Relaxed point defects in Ra3SiO (Pnma)

Each is one defect in a periodic cell, named by the atoms that it adds and removes. Nearby atoms may have rearranged, and its site needn't be the most stable one. Unless it was free, the lattice is the bulk crystal's, which may come from another functional.

O in place of one Si atom (O13Ra36Si11, charge +2), relaxed in r2SCAN:
60
Lattice="-7.9418 0 7.7597 0 -11.0906 7.7597 7.9418 11.0906 7.7597" pbc="T T T"
Ra -1.664 -0.434 2.148
Si 0.358 -2.682 3.793
Ra 1.523 0.259 5.432
Ra -2.385 0.391 6.104
Ra -0.241 -2.797 7.195
O -0.002 -5.545 7.739
Si -3.614 -2.772 7.838
O -0.072 0.035 7.796
Si 4.357 8.219 7.913
Ra 0.119 -8.309 8.31
Ra -0.193 2.757 8.314
Ra 2.312 -5.056 9.326
Ra -5.638 -0.488 9.328
Ra -5.586 -5.024 9.36
Ra 2.163 -0.602 9.542
Ra 2.169 6.09 9.463
Ra -1.697 -5.121 9.956
Ra 6.327 6.08 10.013
Ra -1.719 -0.406 10.099
Ra -1.72 5.923 10.067
Ra 4.313 2.776 10.517
Ra -4.04 2.768 10.983
Ra -3.826 -8.316 11.066
Si 0.391 8.255 11.447
Si 0.332 -2.817 11.511
O 3.952 0.074 11.521
O 3.97 5.428 11.478
O -3.997 -5.517 11.616
O -4.098 0.026 11.648
O 3.843 -5.568 11.664
Si -0.459 2.757 11.719
Si -0.32 -8.308 11.78
Ra 3.848 8.31 12.21
Ra 3.865 -2.855 12.302
Ra -4.08 -2.694 12.288
Ra -6.339 -5.92 13.226
Ra 1.505 -5.815 13.185
Ra 1.67 0.57 13.243
Ra 1.675 4.966 13.224
Ra 5.566 0.52 13.818
Ra 5.572 5.005 13.803
Ra -2.386 -5.936 13.863
Ra -2.303 4.839 14.142
Ra -2.328 0.727 14.158
Ra -0.163 8.28 14.815
Ra -0.22 -2.701 14.914
Si -4.266 -8.301 15.42
O -0.074 -5.581 15.525
O -0.032 0.006 15.488
Si 3.687 2.76 15.469
O -0.005 5.565 15.475
Si -3.606 -2.652 15.68
O -2.506 2.802 15.848
Ra 0.19 2.786 16.3
Ra 2.37 -0.499 17.095
Ra -1.64 -0.524 17.796
O 3.93 -0.041 19.365
Si -0.388 2.776 19.653
Ra 1.611 0.423 21
O -0.009 -0.013 23.225

O in place of one Si atom (O13Ra36Si11, charge +1, atomic moments summing to 0.2 μB), loosely relaxed in r2SCAN:
60
Lattice="-7.9418 0 7.7597 0 -11.0906 7.7597 7.9418 11.0906 7.7597" pbc="T T T"
Ra -1.661 -0.434 2.159
Si 0.352 -2.694 3.794
Ra 1.519 0.33 5.427
Ra -2.386 0.416 6.116
Ra -0.249 -2.787 7.172
O -0.014 -5.537 7.733
Si -3.623 -2.762 7.838
O -0.093 0.035 7.782
Si 4.347 8.224 7.909
Ra 0.097 -8.307 8.3
Ra -0.103 2.759 8.325
Ra 2.297 -5.067 9.329
Ra -5.652 -0.48 9.334
Ra -5.588 -5.008 9.362
Ra 2.171 6.089 9.448
Ra 2.177 -0.609 9.508
Ra -1.701 -5.111 9.96
Ra 6.335 6.063 10.013
Ra -1.719 -0.398 10.094
Ra -1.717 5.924 10.071
Ra 4.297 2.772 10.483
Ra -4.012 2.77 10.972
Ra -3.825 -8.311 11.064
Si 0.317 -2.796 11.519
O 3.948 0.065 11.502
O 3.965 5.438 11.471
Si 0.382 8.266 11.46
O 3.825 -5.568 11.641
O -3.995 -5.513 11.609
O -4.115 0.031 11.627
Si -0.362 -8.307 11.743
Si -0.473 2.768 11.732
Ra 3.841 8.309 12.213
Ra 3.841 -2.871 12.292
Ra -4.088 -2.681 12.299
Ra -6.325 -5.933 13.231
Ra 1.511 -5.884 13.188
Ra 1.659 0.563 13.233
Ra 1.673 4.967 13.233
Ra 5.563 0.508 13.801
Ra 5.569 5.009 13.794
Ra -2.384 -5.949 13.877
Ra -2.345 0.75 14.186
Ra -2.328 4.799 14.178
Ra -0.186 8.281 14.819
Ra -0.228 -2.714 14.907
Si -4.305 -8.299 15.401
O -0.095 -5.575 15.524
O -0.019 0 15.498
Si 3.717 2.756 15.462
O -0.002 5.566 15.479
Si -3.606 -2.678 15.684
O -2.357 2.792 15.909
Ra 0.249 2.783 16.343
Ra 2.372 -0.497 17.095
Ra -1.628 -0.523 17.802
O 3.935 -0.041 19.365
Si -0.378 2.768 19.665
Ra 1.627 0.424 21.016
O -0.02 -0.014 23.228

O in place of one Ra atom (O13Ra35Si12, charge -2), loosely relaxed in r2SCAN:
60
Lattice="-7.9418 0 7.7597 0 -11.0906 7.7597 7.9418 11.0906 7.7597" pbc="T T T"
Ra -1.624 -0.454 2.289
Si 0.226 -2.972 3.663
Ra -2.198 0.525 6.121
Ra -0.113 -2.635 7.019
O -0.051 -5.526 7.693
Si 3.916 3.152 7.682
O -0.024 -11.077 7.795
Si -3.672 -2.712 7.839
Si 4.329 8.364 7.848
O -0.117 -0.043 7.872
Ra 0.62 2.523 7.95
Ra 0.05 -8.288 8.335
O 3.336 1.636 8.409
Ra -5.657 -5.083 9.34
Ra 2.295 -5.13 9.318
Ra 2.276 -0.61 9.345
Ra 2.25 6.06 9.349
Ra -5.679 -0.421 9.583
Ra -1.707 -4.994 9.947
Ra -1.632 5.741 9.876
Ra 6.146 5.878 9.872
Ra -1.615 -0.381 10.081
Ra -3.858 -8.312 10.981
Ra 3.975 2.667 10.957
Ra -4.014 2.687 11.123
Si 0.297 8.261 11.489
O -4.032 -5.531 11.599
Si 0.359 -2.822 11.55
O 3.938 -0.075 11.627
O -3.832 -0.043 11.596
Si -0.309 2.797 11.567
O 3.92 5.542 11.607
Si -0.399 -8.258 11.718
Ra 3.837 -2.804 12.203
Ra 3.84 8.331 12.218
Ra -4.278 -2.684 12.272
Ra -6.386 -6.004 13.187
Ra 1.559 -5.885 13.152
Ra 1.503 0.401 13.245
Ra 1.66 5.093 13.224
Ra -2.271 5.112 13.725
Ra -2.37 -6.019 13.831
Ra 5.594 5.098 13.816
Ra 5.558 0.433 13.898
Ra -2.777 0.463 14.044
Ra -0.251 -2.747 14.897
Ra -0.133 8.325 14.93
Si -4.419 -8.327 15.416
O -0.008 -5.527 15.415
Si 3.555 2.763 15.354
O -0.015 5.555 15.427
O -0.123 0.018 15.504
Si -3.607 -2.844 15.623
Ra 0.043 2.766 16.065
Ra 2.307 -0.436 17.143
Ra -1.658 -0.491 17.799
O -4.015 -5.592 19.31
O 3.964 -0.005 19.353
Si -0.409 2.681 19.489
Ra 1.686 0.435 21.12

O in place of one Ra atom (O13Ra35Si12, charge -4), relaxed in r2SCAN:
60
Lattice="-7.9418 0 7.7597 0 -11.0906 7.7597 7.9418 11.0906 7.7597" pbc="T T T"
Ra -1.734 -0.748 2.227
Si 0.133 -2.976 3.85
Ra 1.645 0.405 5.456
Ra 1.718 5.104 5.552
Ra -2.324 0.478 6.107
O 0.378 -8.743 6.988
Ra -0.163 -2.771 7.153
Si 3.647 2.763 7.567
O -0.072 0.047 7.707
O 0.028 -5.282 7.793
O 0.089 5.596 7.768
Si -3.681 -2.974 7.871
Si -3.682 2.936 7.929
Si 4.222 8.198 7.936
O 7.749 10.682 7.93
Ra 0.038 2.75 8.327
Ra -6.599 1.396 9.07
Ra 2.329 -5.107 9.421
Ra 2.23 -0.508 9.363
Ra 2.276 5.937 9.475
Ra -5.679 -5.359 9.552
Ra -1.985 -0.52 9.883
Ra -1.502 -5.266 9.986
Ra 6.279 5.806 10.056
Ra -3.691 -8.352 10.987
Ra 4.147 2.682 10.997
Ra -3.638 2.753 11.305
O -3.851 -5.636 11.532
Si 0.386 -2.747 11.492
O 3.887 -0.009 11.465
Si 0.315 8.282 11.604
O 3.995 5.509 11.733
O -3.899 5.618 11.689
Si -0.307 -8.287 11.841
O -3.885 -0.014 11.834
Si -0.25 2.759 11.768
Ra -4.401 -2.802 11.988
Ra 4.015 -2.662 12.304
Ra 3.85 8.277 12.27
Ra 1.767 0.41 13.226
Ra 1.71 5.081 13.303
Ra -6.52 -6.691 13.758
Ra -2.328 -5.823 13.775
Ra -2.336 0.241 13.94
Ra 5.659 5.076 14.007
Ra -2.297 5.271 13.955
Ra 6.137 1.027 14.198
Ra -0.044 -2.794 14.88
Ra 0.26 8.272 15.111
Si 3.481 2.78 15.428
O 0.077 -0.132 15.498
O -0.017 5.465 15.526
Si -3.59 -2.778 15.559
Ra 0.041 2.697 15.799
Ra 2.313 -0.401 17.128
Ra -1.693 -5.144 17.691
Ra -1.623 -0.453 17.801
Si -0.367 2.677 19.046
O 3.893 0.027 19.438
Ra 1.618 0.469 20.986

Si in place of one O atom (O11Ra36Si13, charge -2), relaxed in r2SCAN:
60
Lattice="-7.9418 0 7.7597 0 -11.0906 7.7597 7.9418 11.0906 7.7597" pbc="T T T"
Ra -1.589 -0.746 2.58
Si 0.515 -2.963 3.913
Ra 1.61 0.416 5.488
Ra -2.41 0.472 6.202
Ra -0.108 -2.773 7.191
Si 3.525 2.718 7.591
Si 4.179 8.203 7.75
O 0.089 -5.463 7.759
O -0.044 0.034 7.766
O 0.003 5.544 7.758
Si -3.416 -2.923 7.877
Ra 0.086 2.773 8.31
Ra 0.363 -8.134 8.703
Ra 2.353 -0.424 9.335
Ra -5.634 -5.085 9.377
Ra 2.409 -5.015 9.355
Ra -5.329 -0.637 9.381
Ra 2.313 5.977 9.411
Ra -1.61 -5.054 10.012
Ra -1.644 5.943 9.985
Ra 6.3 6.032 10.023
Ra -1.571 -0.449 10.055
Ra -3.697 -8.323 10.939
Ra 4.079 2.811 10.952
Ra -3.821 2.751 11.101
Si 0.406 8.303 11.264
Si 0.387 -2.757 11.52
O 3.905 0.022 11.495
O -3.93 -5.579 11.601
O -3.969 5.545 11.638
O 3.973 11.088 11.635
O 3.934 5.578 11.673
O -3.903 -0.024 11.779
Si -0.382 2.756 11.753
Si -0.404 -8.302 12.009
Ra 3.825 -2.751 12.172
Ra -4.073 -2.812 12.322
Ra 3.702 8.323 12.333
Ra 1.574 0.447 13.219
Ra -6.296 -6.034 13.25
Ra 1.646 -5.944 13.288
Ra 1.615 5.052 13.263
Ra -2.308 -5.98 13.863
Ra -2.349 0.418 13.938
Ra 5.332 0.638 13.892
Ra -2.405 5.014 13.921
Ra 5.638 5.085 13.896
Ra -0.357 8.135 14.572
Ra -0.083 -2.775 14.963
Si 3.422 2.919 15.401
Si -7.94 -11.089 15.516
Si -4.175 -8.203 15.522
O 0.047 -0.038 15.508
O -0.085 5.462 15.515
Si -3.522 -2.722 15.681
Ra 0.113 2.773 16.085
Ra 2.414 -0.472 17.07
Ra -1.608 -0.418 17.784
Si -0.509 2.962 19.363
Ra 1.593 0.742 20.691

Si in place of one O atom (O11Ra36Si13, charge -1, atomic moments summing to 0.4 μB), relaxed in r2SCAN:
60
Lattice="-7.9418 0 7.7597 0 -11.0906 7.7597 7.9418 11.0906 7.7597" pbc="T T T"
Ra -1.607 -0.702 2.631
Si 0.513 -2.949 3.892
O -3.969 -0.001 3.877
Ra 1.606 0.421 5.497
Ra -2.42 0.456 6.24
Ra -0.101 -2.777 7.188
Si 3.52 2.73 7.582
O 0.083 -5.482 7.791
Si -7.94 -0.001 7.758
O -0.037 0.027 7.768
O 0.002 5.545 7.757
Si 4.287 8.256 7.792
Si -3.42 -2.914 7.877
Ra 0.109 2.777 8.313
Ra 0.272 -8.123 8.639
Ra 2.363 -0.43 9.332
Ra -5.611 -5.104 9.384
Ra 2.404 -5.018 9.371
Ra -5.308 -0.673 9.431
Ra 2.335 6.015 9.382
Ra -1.614 -5.033 10.027
Ra -1.627 5.948 10.002
Ra 6.312 6.036 10.014
Ra -1.551 -0.443 10.066
Ra -3.698 -8.31 10.948
Ra 4.063 2.822 10.926
Ra -3.851 2.744 11.07
Si 0.404 8.302 11.312
Si 0.404 -2.749 11.532
O 3.906 0.033 11.504
O -3.925 -5.581 11.622
O -3.969 5.544 11.636
Si -0.4 2.748 11.741
O 3.929 5.579 11.652
O -3.902 -0.034 11.771
Si -0.399 -8.304 11.961
Ra 3.856 -2.745 12.204
Ra -4.06 -2.824 12.347
Ra 3.702 8.309 12.326
Ra 1.554 0.442 13.207
Ra 1.618 5.032 13.246
Ra -6.307 -6.038 13.26
Ra 1.632 -5.949 13.271
Ra 5.313 0.672 13.842
Ra -2.331 -6.016 13.892
Ra -2.359 0.43 13.941
Ra -2.4 5.016 13.902
Ra 5.615 5.103 13.889
Ra -0.268 8.122 14.634
Ra -0.104 -2.778 14.961
Si 3.423 2.913 15.396
Si -4.282 -8.259 15.482
O 0.041 -0.029 15.505
O -0.079 5.481 15.483
Si -3.516 -2.731 15.691
Ra 0.105 2.776 16.086
Ra 2.424 -0.458 17.033
Ra -1.602 -0.423 17.776
Si -0.51 2.948 19.381
Ra 1.61 0.701 20.643

Si in place of one Ra atom (O12Ra35Si13, charge +2), loosely relaxed in r2SCAN:
60
Lattice="-7.9418 0 7.7597 0 -11.0906 7.7597 7.9418 11.0906 7.7597" pbc="T T T"
Ra -1.551 -0.554 2.305
Si 0.36 -3.047 3.595
O -3.886 0.028 3.908
O 3.907 5.589 4.003
Si 0.128 2.279 4.232
Ra -2.317 0.472 6.093
Si 1.227 1.48 6.165
Ra 0.093 -2.644 6.846
O 0.357 0.412 7.17
Si 3.014 2.537 7.288
O 0.066 -5.515 7.692
O -0.008 -11.023 7.825
Si -3.445 -2.691 7.863
Si 4.356 8.245 7.883
Ra 0.186 -8.336 8.432
Ra -0.277 2.996 8.617
Ra -5.523 -5.087 9.322
Ra 2.388 -0.415 9.253
Ra 2.327 -5.079 9.366
Ra 2.276 6.061 9.439
Ra -5.611 -0.477 9.552
Ra -1.63 -4.896 9.859
Ra -1.612 -0.469 10.034
Ra 6.333 5.89 9.966
Ra -3.734 -8.314 11.024
Ra 4.05 2.735 10.978
Ra -4.076 2.625 11.22
O -3.649 -0.169 11.491
O 3.923 0.047 11.534
Si 0.448 8.302 11.539
O -3.878 -5.585 11.592
Si 0.348 -2.76 11.586
O 3.949 5.483 11.597
Si -0.519 2.774 11.978
Ra -4.175 -2.74 12.257
Ra 3.75 -2.744 12.267
Ra 3.892 8.283 12.251
Ra -6.334 -6.06 13.2
Ra 1.566 0.408 13.224
Ra 1.523 -5.927 13.305
Ra 1.594 5.087 13.253
Ra -2.439 -5.864 13.945
Ra -2.506 0.378 13.885
Ra 5.593 0.463 13.929
Ra -2.482 4.987 13.936
Ra 5.633 5.078 13.853
Ra -0.161 -2.732 15.001
Ra -0.166 8.267 14.953
Si 3.633 2.762 15.447
Si -4.291 -8.302 15.49
O -0.006 5.528 15.47
O -0.108 -5.538 15.618
Si -3.585 -2.818 15.649
O 0.015 -0.026 15.551
Ra 0.253 2.724 16.049
Ra 2.406 -0.464 17.149
Ra -1.55 -0.45 17.843
Ra -1.743 -5.006 17.898
Si -0.404 2.667 19.499
Ra 1.654 0.408 21.092

Si in place of one Ra atom (O12Ra35Si13, charge -2, atomic moments summing to 0.6 μB), loosely relaxed in r2SCAN:
60
Lattice="-7.9418 0 7.7597 0 -11.0906 7.7597 7.9418 11.0906 7.7597" pbc="T T T"
Ra -1.51 -0.386 2.413
Si 0.228 -3.032 3.687
O -3.943 -0.018 3.925
Si 0.913 1.819 4.039
Ra 1.699 5.062 5.434
Ra -2.235 0.511 6.17
Ra -0.01 -2.576 7.04
O 0.092 5.561 7.71
O -0.018 -5.584 7.836
O 7.871 11.074 7.818
Si -3.566 -2.779 7.865
O -0.065 -0.054 7.909
Ra 0.46 2.545 7.922
Si 3.923 2.938 7.894
Si 4.325 8.285 7.862
Ra 0.132 -8.327 8.456
Ra -5.631 -5.087 9.4
Ra 2.358 -5.12 9.392
Ra 2.406 -0.461 9.361
Ra 2.318 5.907 9.398
Ra -5.526 -0.431 9.599
Ra 6.179 5.84 9.948
Ra -1.694 -4.999 10.005
Ra -1.542 5.806 9.962
Ra -1.455 -0.531 10.134
Ra -3.731 2.638 11.022
Ra -4.131 -8.305 11.106
Ra 4.084 2.703 11.211
O -3.638 -0.14 11.539
Si 0.519 -2.893 11.565
Si -0.158 2.746 11.6
O -3.923 5.457 11.607
Si 0.345 8.231 11.586
O -4.11 -5.461 11.701
O 3.974 -0.065 11.654
O 3.98 5.514 11.72
Si -0.886 -7.931 11.86
Ra 3.942 -2.799 12.19
Ra 3.885 8.287 12.245
Ra -4.312 -2.689 12.336
Ra -6.408 -5.971 13.294
Ra 1.601 0.38 13.309
Ra 1.676 5.089 13.304
Ra -2.252 5.088 13.821
Ra -2.466 -5.874 13.96
Ra -2.6 0.38 13.953
Ra 5.608 0.403 13.984
Ra 5.627 5.124 13.961
Ra -0.107 -2.805 14.923
Ra -0.16 8.295 15.038
Si -4.406 -8.338 15.406
Si 3.584 2.733 15.43
O -0.01 5.5 15.501
O 0.005 -0.037 15.561
Si -3.551 -2.799 15.693
Ra 0.052 2.723 16.118
Ra 2.39 -0.492 17.193
Ra -1.573 -0.482 17.8
Si -0.293 2.66 19.563
Ra 1.679 0.36 21.187

Si in place of one Ra atom (O12Ra35Si13, charge -4), loosely relaxed in r2SCAN:
60
Lattice="-7.9418 0 7.7597 0 -11.0906 7.7597 7.9418 11.0906 7.7597" pbc="T T T"
O -0.067 -0.019 0.081
Ra -1.44 -0.298 2.48
Si 0.211 -3.089 3.682
O -3.96 0.017 3.962
Si 0.915 1.782 4.024
Ra -2.261 0.57 6.083
Ra -0.067 -2.576 7.035
Ra 0.676 2.361 7.441
O -0.027 -5.536 7.818
Si -3.605 -2.754 7.822
O 0.089 -0.096 7.935
Si 4.032 2.919 7.943
Si 4.292 8.276 7.86
Ra 0.091 -8.31 8.537
Ra 2.304 5.822 9.348
Ra -5.651 -5.055 9.415
Ra 2.345 -5.122 9.371
Ra 2.411 -0.472 9.395
Ra -5.553 -0.43 9.638
Ra -1.524 5.608 9.914
Ra 6.156 5.824 9.936
Ra -1.712 -4.958 10.02
Ra -1.447 -0.386 10.103
Ra -4.136 -8.258 11.084
Ra -3.853 2.616 11.081
Ra 4.08 2.689 11.261
Si 0.494 -2.815 11.559
O -3.632 -0.155 11.553
O -3.958 5.454 11.578
Si 0.299 8.17 11.573
O -4.124 -5.425 11.698
O 4.018 -0.081 11.701
O 3.979 5.501 11.73
Si -0.939 -7.879 11.831
Si -0.223 2.727 11.813
Ra 3.972 -2.822 12.163
Ra 3.867 8.274 12.219
Ra -4.315 -2.661 12.373
Ra 1.604 -5.958 13.096
Ra -6.415 -5.978 13.293
Ra 1.673 5.105 13.328
Ra 1.643 0.332 13.355
Ra -2.28 5.1 13.788
Ra -2.47 -5.872 13.935
Ra -2.518 0.386 13.941
Ra 5.623 0.403 14.014
Ra 5.64 5.114 13.968
Ra -0.113 -2.819 14.972
Ra -0.173 8.305 15.061
Si -4.403 -8.322 15.411
O 0.115 -5.51 15.449
Si 3.589 2.729 15.423
O -0.01 5.53 15.51
O 0.029 -0.049 15.594
Si -3.543 -2.813 15.737
Ra 0.056 2.73 16.091
Ra 2.411 -0.473 17.229
Ra -1.562 -0.483 17.823
Si -0.326 2.643 19.557
Ra 1.693 0.405 21.244

Si in place of one Ra atom (O12Ra35Si13, charge +1, atomic moments summing to 0.3 μB), loosely relaxed in r2SCAN:
60
Lattice="-7.9418 0 7.7597 0 -11.0906 7.7597 7.9418 11.0906 7.7597" pbc="T T T"
Ra -1.558 -0.557 2.312
Si 0.339 -3.067 3.594
O -3.882 0.047 3.906
O 3.904 5.572 4.006
Si 0.166 2.198 4.245
Ra -2.301 0.502 6.105
Si 1.368 1.238 6.145
Ra 0.117 -2.59 6.836
O 0.315 0.424 7.292
Si 3.035 2.579 7.364
O 0.057 -5.486 7.713
O -0.006 -11.014 7.832
Si -3.454 -2.691 7.855
Si 4.359 8.29 7.89
Ra 0.177 -8.322 8.48
Ra -0.179 2.963 8.569
Ra -5.534 -5.086 9.325
Ra 2.411 -0.421 9.258
Ra 2.312 -5.059 9.384
Ra 2.281 6.076 9.432
Ra -5.635 -0.478 9.591
Ra -1.65 -4.869 9.874
Ra -1.571 -0.453 9.983
Ra 6.308 5.87 9.951
Ra -3.716 -8.293 11.035
Ra 4.051 2.742 10.967
Ra -4.062 2.61 11.192
O -3.612 -0.155 11.434
Si 0.422 8.308 11.536
O -3.906 -5.549 11.598
Si 0.359 -2.743 11.56
O 3.926 0.056 11.558
O 3.945 5.501 11.603
Si -0.497 2.772 11.95
Ra 3.889 8.302 12.25
Ra 3.758 -2.767 12.275
Ra -4.215 -2.701 12.256
Ra -6.356 -6.058 13.212
Ra 1.548 0.416 13.228
Ra 1.578 5.099 13.245
Ra 1.497 -6.012 13.293
Ra -2.441 -5.84 13.947
Ra -2.568 0.356 13.878
Ra 5.598 0.464 13.928
Ra -2.488 4.973 13.928
Ra 5.639 5.102 13.857
Ra -0.177 8.26 14.932
Ra -0.162 -2.742 14.964
Si 3.616 2.77 15.436
Si -4.331 -8.297 15.459
O -0.003 5.53 15.472
O -0.123 -5.533 15.592
O 0.013 -0.027 15.558
Si -3.575 -2.84 15.663
Ra 0.232 2.727 16.037
Ra 2.399 -0.43 17.156
Ra -1.573 -0.455 17.837
Ra -1.728 -5.052 17.895
Si -0.399 2.675 19.482
Ra 1.666 0.424 21.11

Si in place of one Ra atom (O12Ra35Si13, charge -1, atomic moments summing to 0.3 μB), loosely relaxed in r2SCAN:
60
Lattice="-7.9418 0 7.7597 0 -11.0906 7.7597 7.9418 11.0906 7.7597" pbc="T T T"
Ra -1.522 -0.316 2.405
Si 0.246 -2.961 3.661
O -3.966 -0.018 3.932
Si 0.957 1.916 3.924
Ra 1.724 5.035 5.46
Ra -2.288 0.449 6.22
Ra 0.004 -2.573 7.039
O 0.071 5.549 7.722
O -0.009 -5.596 7.82
Si -3.534 -2.798 7.878
O -0.098 -0.052 7.903
Si 3.877 2.925 7.889
Si 4.32 8.275 7.868
Ra 0.396 2.573 8.035
Ra 0.141 -8.341 8.317
Ra -5.623 -5.084 9.397
Ra 2.361 -5.137 9.404
Ra 2.409 -0.452 9.352
Ra 2.314 5.907 9.41
Ra -5.505 -0.421 9.569
Ra -1.682 -5.052 10
Ra -1.538 5.856 9.989
Ra 6.201 5.856 9.979
Ra -1.444 -0.57 10.149
Ra -3.658 2.648 11.03
Ra -4.179 -8.314 11.13
Ra 4.083 2.703 11.208
O -3.63 -0.138 11.532
Si 0.513 -2.942 11.565
O 3.96 -0.066 11.644
Si -0.15 2.756 11.609
O -3.903 5.463 11.619
Si 0.352 8.246 11.613
O -4.103 -5.477 11.699
O 3.984 5.523 11.717
Si -0.891 -7.984 11.87
Ra 3.924 -2.803 12.2
Ra 3.892 8.289 12.233
Ra -4.283 -2.691 12.306
Ra -6.405 -5.927 13.283
Ra 1.592 0.387 13.305
Ra 1.671 5.1 13.311
Ra -2.246 5.093 13.843
Ra -2.456 -5.864 13.976
Ra -2.596 0.378 13.953
Ra 5.578 0.381 13.973
Ra 5.612 5.135 13.962
Ra -0.084 -2.813 14.911
Ra -0.173 8.304 15.077
Si -4.394 -8.338 15.414
O 7.854 -0.014 15.549
Si 3.601 2.735 15.459
O -0.008 5.492 15.526
O 0.008 -0.041 15.56
Si -3.545 -2.802 15.685
Ra 0.051 2.718 16.123
Ra 2.39 -0.501 17.17
Ra -1.576 -0.494 17.791
Si -0.295 2.687 19.585
Ra 1.641 0.3 21.128

Si in place of one Ra atom (O12Ra35Si13, charge -3, atomic moments summing to 0.3 μB), loosely relaxed in r2SCAN:
60
Lattice="-7.9418 0 7.7597 0 -11.0906 7.7597 7.9418 11.0906 7.7597" pbc="T T T"
O -0.073 -0.007 0.078
Ra -1.461 -0.296 2.464
Si 0.244 -3.011 3.676
O -3.966 0.017 3.964
Si 0.981 1.852 4.017
Ra -2.317 0.519 6.146
Ra -0.048 -2.594 7.051
Ra 0.604 2.414 7.567
O 0.104 5.568 7.692
O -0.019 -5.552 7.824
Si -3.572 -2.756 7.829
O 0.04 -0.09 7.921
Si 4.032 2.94 7.939
Si 4.292 8.277 7.863
Ra 0.077 -8.315 8.489
Ra 2.368 -5.118 9.366
Ra -5.627 -5.044 9.411
Ra 2.407 -0.472 9.378
Ra 2.316 5.84 9.358
Ra -5.527 -0.428 9.595
Ra -1.5 5.654 9.944
Ra -1.69 -5.002 10.028
Ra 6.184 5.821 9.958
Ra -1.437 -0.431 10.128
Ra -4.138 -8.271 11.082
Ra -3.83 2.623 11.083
Ra 4.053 2.691 11.244
Si 0.511 -2.856 11.567
O -3.64 -0.156 11.55
O -3.941 5.462 11.578
Si 0.319 8.191 11.582
O -4.12 -5.458 11.702
O 4.001 -0.08 11.688
Si -0.236 2.729 11.747
O 3.973 5.513 11.731
Si -0.894 -7.912 11.802
Ra 3.98 -2.819 12.172
Ra 3.882 8.286 12.233
Ra -4.296 -2.68 12.336
Ra 1.639 -5.968 13.129
Ra -6.423 -5.982 13.301
Ra 1.605 0.342 13.333
Ra 1.653 5.105 13.323
Ra -2.271 5.083 13.794
Ra -2.519 0.402 13.938
Ra -2.505 -5.895 13.96
Ra 5.598 0.406 14.01
Ra 5.628 5.111 13.973
Ra -0.096 -2.817 14.956
Ra -0.179 8.312 15.076
Si -4.428 -8.34 15.428
Si 3.577 2.725 15.431
O -0.004 5.523 15.524
O 0.023 -0.053 15.584
Si -3.531 -2.817 15.711
Ra 0.037 2.714 16.086
Ra 2.4 -0.471 17.204
Ra -1.559 -0.474 17.817
Si -0.333 2.671 19.555
Ra 1.65 0.382 21.205

Ra in place of one O atom (O11Ra37Si12, charge +2, atomic moments summing to 0.6 μB), relaxed in r2SCAN:
60
Lattice="-7.9418 0 7.7597 0 -11.0906 7.7597 7.9418 11.0906 7.7597" pbc="T T T"
Ra -1.701 -0.574 2.746
Si 0.567 -2.832 3.777
Ra 1.532 0.442 5.522
Ra -2.491 0.43 6.387
Ra -0.126 -2.757 7.129
Si 3.476 2.766 7.513
O -0.041 0.028 7.748
Si 4.758 8.489 7.834
O 0.01 -5.386 7.881
Si -3.453 -2.904 7.901
Ra 0.194 2.808 8.324
Ra 0.02 -7.809 8.81
Ra 2.395 -0.447 9.323
Ra 2.486 6.182 9.257
Ra -5.553 -5.116 9.395
Ra 2.405 -4.92 9.42
Ra -5.16 -0.702 9.671
Ra -1.522 5.962 10.042
Ra 6.39 6.09 10.015
Ra -1.648 -4.833 10.126
Ra -1.451 -0.417 10.139
Ra 4.027 2.878 10.807
Ra -3.668 -8.232 10.913
Ra -3.934 2.794 11.024
Si 0.522 8.309 11.243
O 3.793 0.135 11.531
O 3.97 5.603 11.542
Si 0.503 -2.719 11.556
O 4.017 11.071 11.591
Si -0.508 2.739 11.714
O -3.968 -5.607 11.753
O -3.802 -0.138 11.758
Si -0.512 -8.288 12.084
Ra 3.927 -2.787 12.239
Ra 3.718 8.241 12.346
Ra -4.047 -2.889 12.496
Ra 1.442 0.438 13.131
Ra 1.639 4.871 13.165
Ra -6.404 -6.125 13.28
Ra 1.532 -5.941 13.251
Ra 5.151 0.672 13.637
Ra -2.411 4.946 13.859
Ra 5.547 5.098 13.903
Ra -2.507 -6.201 14.041
Ra -2.399 0.455 13.953
Ra -0.018 7.858 14.556
Ra -0.195 -2.806 14.943
Ra -7.842 -11.006 15.436
Si -4.822 -8.58 15.409
Si 3.431 2.889 15.378
O -0.012 5.409 15.408
O -0.004 -5.539 15.524
O 0.035 -0.026 15.527
Si -3.473 -2.759 15.776
Ra 0.117 2.757 16.154
Ra 2.505 -0.464 16.835
Ra -1.53 -0.441 17.76
O -3.974 -5.544 19.391
Si -0.593 2.816 19.521
Ra 1.767 0.59 20.345
